Relaxed structures: Fm-3m Ag(100) on Fm-3m SnTe(100)

9 cells of Ag(100) on 4 of SnTe(100), with [01-1] along [011]; the film is strained by +3.5% and +3.5% in the plane and −4.9% along its normal. The learned potential PET-MAD placed the film on the substrate, for up to three pairs of terminations. DFT then relaxed up to 6 Å on each side of the interface, with the rest of the substrate held and the rest of the film rigid, and the same atoms of each slab alone.

The interface (Ag54Sn28Te28), relaxed in r2SCAN+rVV10:
110
Lattice="8.9622 0 0 0 8.9622 0 0 0 44.8" pbc="T T F"
Te 2.231 2.232 6.798
Te 6.712 2.232 6.798
Te 2.231 6.713 6.798
Te 6.712 6.713 6.798
Sn 0 0.02 6.902
Sn 4.481 0.02 6.902
Sn 0 4.501 6.902
Sn 4.481 4.501 6.902
Sn 2.232 2.244 9.819
Sn 6.713 2.244 9.819
Sn 2.232 6.725 9.819
Sn 6.713 6.725 9.819
Te 4.465 4.472 9.885
Te 8.946 4.472 9.885
Te 4.465 8.953 9.885
Te 8.946 8.953 9.885
Sn 0 0 13.119
Sn 4.481 0 13.119
Te 2.24 2.24 13.119
Te 6.722 2.24 13.119
Sn 0 4.481 13.119
Sn 4.481 4.481 13.119
Te 2.24 6.722 13.119
Te 6.722 6.722 13.119
Te 0 0 16.287
Te 4.481 0 16.287
Sn 2.24 2.24 16.287
Sn 6.722 2.24 16.287
Te 0 4.481 16.287
Te 4.481 4.481 16.287
Sn 2.24 6.722 16.287
Sn 6.722 6.722 16.287
Sn 0 0 19.456
Sn 4.481 0 19.456
Te 2.24 2.24 19.456
Te 6.722 2.24 19.456
Sn 0 4.481 19.456
Sn 4.481 4.481 19.456
Te 2.24 6.722 19.456
Te 6.722 6.722 19.456
Te 8.937 0 22.617
Sn 2.232 2.227 22.626
Sn 6.718 2.227 22.568
Sn 2.234 6.732 22.622
Sn 6.716 6.732 22.566
Te 4.491 8.959 22.62
Te 0.014 4.478 22.66
Te 4.452 4.481 22.662
Te 6.718 2.297 25.639
Te 6.721 6.66 25.634
Te 2.242 2.186 25.733
Te 2.239 6.771 25.73
Sn 4.534 4.477 25.806
Sn 8.906 4.478 25.809
Sn 4.483 8.956 25.847
Sn 8.957 8.955 25.857
Ag 0.787 1.459 28.363
Ag 3.772 1.459 28.367
Ag 6.762 1.468 28.365
Ag 6.763 4.454 28.39
Ag 6.761 7.441 28.368
Ag 0.787 7.453 28.361
Ag 3.771 7.454 28.364
Ag 0.783 4.455 28.488
Ag 3.776 4.455 28.497
Ag 2.278 2.926 30.346
Ag 5.283 2.938 30.326
Ag 8.241 2.939 30.325
Ag 2.278 5.986 30.345
Ag 5.282 5.972 30.325
Ag 8.242 5.971 30.324
Ag 2.279 8.936 30.324
Ag 5.266 8.936 30.278
Ag 8.256 8.936 30.275
Ag 6.762 1.448 32.269
Ag 0.774 1.457 32.279
Ag 3.785 1.458 32.279
Ag 0.782 4.455 32.272
Ag 3.777 4.455 32.271
Ag 6.761 4.455 32.272
Ag 0.773 7.453 32.279
Ag 3.785 7.452 32.278
Ag 6.762 7.462 32.268
Ag 2.28 2.961 34.241
Ag 5.267 2.961 34.241
Ag 8.255 2.961 34.241
Ag 2.28 5.949 34.241
Ag 5.267 5.949 34.241
Ag 8.255 5.949 34.241
Ag 2.28 8.936 34.241
Ag 5.267 8.936 34.241
Ag 8.255 8.936 34.241
Ag 0.784 1.466 36.192
Ag 3.771 1.466 36.192
Ag 6.759 1.466 36.192
Ag 0.784 4.454 36.192
Ag 3.771 4.454 36.192
Ag 6.759 4.454 36.192
Ag 0.784 7.441 36.192
Ag 3.771 7.441 36.192
Ag 6.759 7.441 36.192
Ag 2.276 2.962 38.091
Ag 5.263 2.962 38.091
Ag 8.251 2.962 38.091
Ag 2.276 5.949 38.091
Ag 5.263 5.949 38.091
Ag 8.251 5.949 38.091
Ag 2.276 8.937 38.091
Ag 5.263 8.937 38.091
Ag 8.251 8.937 38.091

The strained slab of Fm-3m Ag(100) alone (Ag54), relaxed in r2SCAN+rVV10:
54
Lattice="8.9622 0 0 0 8.9622 0 0 0 23.04" pbc="T T F"
Ag 0.789 1.464 6.7
Ag 3.777 1.464 6.7
Ag 6.764 1.464 6.7
Ag 0.789 4.451 6.7
Ag 3.777 4.451 6.7
Ag 6.764 4.451 6.7
Ag 0.789 7.438 6.7
Ag 3.777 7.438 6.7
Ag 6.764 7.438 6.7
Ag 2.283 2.957 8.585
Ag 5.271 2.957 8.585
Ag 8.258 2.957 8.585
Ag 2.283 5.944 8.585
Ag 5.271 5.944 8.585
Ag 8.258 5.944 8.585
Ag 2.283 8.932 8.585
Ag 5.271 8.932 8.585
Ag 8.258 8.932 8.585
Ag 0.79 1.463 10.53
Ag 3.777 1.463 10.53
Ag 6.765 1.463 10.53
Ag 0.79 4.45 10.53
Ag 3.777 4.45 10.53
Ag 6.765 4.45 10.53
Ag 0.79 7.438 10.53
Ag 3.777 7.438 10.53
Ag 6.765 7.438 10.53
Ag 2.284 2.957 12.486
Ag 5.272 2.957 12.486
Ag 8.259 2.957 12.486
Ag 2.284 5.944 12.486
Ag 5.272 5.944 12.486
Ag 8.259 5.944 12.486
Ag 2.284 8.931 12.486
Ag 5.272 8.931 12.486
Ag 8.259 8.931 12.486
Ag 0.789 1.462 14.437
Ag 3.776 1.462 14.437
Ag 6.763 1.462 14.437
Ag 0.789 4.449 14.437
Ag 3.776 4.449 14.437
Ag 6.763 4.449 14.437
Ag 0.789 7.436 14.437
Ag 3.776 7.436 14.437
Ag 6.763 7.436 14.437
Ag 2.281 2.957 16.336
Ag 5.268 2.957 16.336
Ag 8.255 2.957 16.336
Ag 2.281 5.945 16.336
Ag 5.268 5.945 16.336
Ag 8.255 5.945 16.336
Ag 2.281 8.932 16.336
Ag 5.268 8.932 16.336
Ag 8.255 8.932 16.336
